Relaxed surfaces of IrZn (P-6m2)

Miller indices refer to the conventional cell with roughly a = 2.8 Å, c = 4.1 Å. A slab's termination, or an adsorbate's site, needn't be the most stable one. Unless it was free, the lattice is the bulk crystal's, which may come from another functional.

A (10-10) slab (4 Ir and 4 Zn atoms), relaxed in r2SCAN with the first 4 atoms held:
8
Lattice="2.7758 0 0 0 4.1464 0 0 0 22.3332" pbc="T T F"
Zn 1.388 2.073 5.659
Ir 0 0 6.157
Ir 1.388 0 8.314
Zn 0 2.073 9.115
Ir 0 0 10.778
Zn 1.388 2.073 11.521
Ir 1.388 0 13.111
Zn 0 2.073 13.917

A (10-10) slab (4 Ir and 4 Zn atoms), relaxed in r2SCAN with the first 4 atoms held:
8
Lattice="2.7758 0 0 0 4.1464 0 0 0 22.3332" pbc="T T F"
Zn 0 2.073 5.949
Ir 1.388 0 6.755
Zn 1.388 2.073 8.314
Ir 0 0 9.115
Zn 0 2.073 10.829
Ir 1.388 0 11.532
Ir 0 0 13.693
Zn 1.388 2.073 14.211

A (10-10) slab with N added as an adsorbate (16 Ir, 1 N and 16 Zn atoms), relaxed in r2SCAN with the first 16 atoms held:
33
Lattice="5.5517 4.1464 0 -5.5517 4.1464 0 0 0 22.3332" pbc="T T F"
Zn -1.388 2.073 5.659
Zn 1.388 2.073 5.659
Zn -1.388 6.22 5.659
Zn 1.388 6.22 5.659
Ir 0 0 6.157
Ir -2.776 4.146 6.157
Ir 0 4.146 6.157
Ir 2.776 4.146 6.157
Ir -4.164 4.146 8.314
Ir -1.388 4.146 8.314
Ir 1.388 4.146 8.314
Ir 4.164 4.146 8.314
Zn -2.776 2.073 9.115
Zn 0 2.073 9.115
Zn 2.776 2.073 9.115
Zn 0 6.22 9.115
Ir -2.799 4.147 10.749
Ir 0 4.141 10.738
Ir 2.799 4.147 10.749
Ir 0 0.002 10.825
Zn -1.397 6.197 11.49
Zn 1.397 6.197 11.49
Zn -1.373 2.107 11.55
Zn 1.373 2.107 11.55
Ir -4.086 4.152 13.094
Ir 4.086 4.152 13.094
Ir -1.387 4.2 13.207
Ir 1.387 4.2 13.207
Zn 0 6.381 13.877
Zn -2.791 2.086 13.954
Zn 2.791 2.086 13.954
N 0 3.539 14.326
Zn 0 1.591 14.351

A (10-10) slab with N added as an adsorbate (16 Ir, 1 N and 16 Zn atoms), relaxed in r2SCAN with the first 16 atoms held:
33
Lattice="5.5517 4.1464 0 -5.5517 4.1464 0 0 0 22.3332" pbc="T T F"
Zn -2.776 2.073 5.949
Zn 0 2.073 5.949
Zn 2.776 2.073 5.949
Zn 0 6.22 5.949
Ir -4.164 4.146 6.755
Ir -1.388 4.146 6.755
Ir 1.388 4.146 6.755
Ir 4.164 4.146 6.755
Zn -1.388 2.073 8.314
Zn 1.388 2.073 8.314
Zn -1.388 6.22 8.314
Zn 1.388 6.22 8.314
Ir 0 0 9.115
Ir -2.776 4.146 9.115
Ir 0 4.146 9.115
Ir 2.776 4.146 9.115
Zn 0.004 2.009 10.923
Zn -0.016 6.145 10.854
Zn 2.792 6.145 10.854
Zn -2.78 6.155 10.923
Ir -4.164 4.037 11.443
Ir -1.417 4.08 11.511
Ir 1.388 4.077 11.488
Ir 4.193 4.081 11.511
Ir -2.791 3.38 13.64
Ir -0.038 3.355 13.551
Ir 2.815 3.355 13.551
Ir 0.015 7.527 13.64
Zn 1.388 5.379 13.831
Zn -1.423 1.298 14.085
Zn -1.352 5.445 14.084
Zn 1.388 1.776 14.827
N -4.164 4.016 14.782

A (10-10) slab with O added as an adsorbate (16 Ir, 1 O and 16 Zn atoms), relaxed in r2SCAN with the first 16 atoms held:
33
Lattice="5.5517 4.1464 0 -5.5517 4.1464 0 0 0 22.3332" pbc="T T F"
Zn -1.388 2.073 5.659
Zn 1.388 2.073 5.659
Zn -1.388 6.22 5.659
Zn 1.388 6.22 5.659
Ir 0 0 6.157
Ir -2.776 4.146 6.157
Ir 0 4.146 6.157
Ir 2.776 4.146 6.157
Ir -4.164 4.146 8.314
Ir -1.388 4.146 8.314
Ir 1.388 4.146 8.314
Ir 4.164 4.146 8.314
Zn -2.776 2.073 9.115
Zn 0 2.073 9.115
Zn 2.776 2.073 9.115
Zn 0 6.22 9.115
Ir 0 0.002 10.768
Ir -2.764 4.149 10.762
Ir 2.764 4.149 10.762
Ir 0 4.153 10.807
Zn -1.369 2.054 11.543
Zn 1.369 2.054 11.543
Zn -1.402 6.237 11.498
Zn 1.402 6.237 11.498
Ir -1.439 4.135 13.095
Ir 1.439 4.135 13.095
Ir -4.181 4.122 13.151
Ir 4.181 4.122 13.151
Zn 0 6.099 13.868
Zn -2.749 6.217 13.921
Zn 2.749 6.217 13.921
Zn 0 2.416 14.244
O 0 0.527 14.592

A (10-10) slab with O added as an adsorbate (16 Ir, 1 O and 16 Zn atoms), relaxed in r2SCAN with the first 16 atoms held:
33
Lattice="5.5517 4.1464 0 -5.5517 4.1464 0 0 0 22.3332" pbc="T T F"
Zn -2.776 2.073 5.949
Zn 0 2.073 5.949
Zn 2.776 2.073 5.949
Zn 0 6.22 5.949
Ir -4.164 4.146 6.755
Ir -1.388 4.146 6.755
Ir 1.388 4.146 6.755
Ir 4.164 4.146 6.755
Zn -1.388 2.073 8.314
Zn 1.388 2.073 8.314
Zn -1.388 6.22 8.314
Zn 1.388 6.22 8.314
Ir 0 0 9.115
Ir -2.776 4.146 9.115
Ir 0 4.146 9.115
Ir 2.776 4.146 9.115
Zn 0.002 2.039 10.846
Zn -2.778 6.186 10.846
Zn -0.003 6.196 10.816
Zn 2.779 6.196 10.816
Ir -4.164 4.094 11.518
Ir -1.367 4.129 11.535
Ir 1.388 4.101 11.526
Ir 4.143 4.129 11.535
Ir -2.829 3.72 13.642
Ir 0.053 7.867 13.642
Ir 0.086 3.665 13.692
Ir 2.69 3.665 13.692
Zn -1.444 1.608 13.847
Zn -1.332 5.755 13.847
Zn 1.388 5.808 14.166
Zn 1.388 1.28 14.857
O 1.388 3.111 15.226

A (10-10) slab (16 Ir and 16 Zn atoms), relaxed in r2SCAN with the first 16 atoms held:
32
Lattice="5.5517 4.1464 0 -5.5517 4.1464 0 0 0 22.3332" pbc="T T F"
Zn -1.388 2.073 5.659
Zn 1.388 2.073 5.659
Zn -1.388 6.22 5.659
Zn 1.388 6.22 5.659
Ir 0 0 6.157
Ir -2.776 4.146 6.157
Ir 0 4.146 6.157
Ir 2.776 4.146 6.157
Ir -4.164 4.146 8.314
Ir -1.388 4.146 8.314
Ir 1.388 4.146 8.314
Ir 4.164 4.146 8.314
Zn -2.776 2.073 9.115
Zn 0 2.073 9.115
Zn 2.776 2.073 9.115
Zn 0 6.22 9.115
Ir 0 0.004 10.785
Ir -2.776 4.15 10.785
Ir 0 4.15 10.785
Ir 2.776 4.15 10.785
Zn -1.388 2.078 11.519
Zn 1.388 2.078 11.519
Zn -1.388 6.224 11.519
Zn 1.388 6.224 11.519
Ir -4.164 4.153 13.11
Ir -1.388 4.152 13.11
Ir 1.388 4.152 13.11
Ir 4.164 4.153 13.11
Zn -2.776 2.079 13.927
Zn 0 2.079 13.925
Zn 2.776 2.079 13.927
Zn 0 6.225 13.926
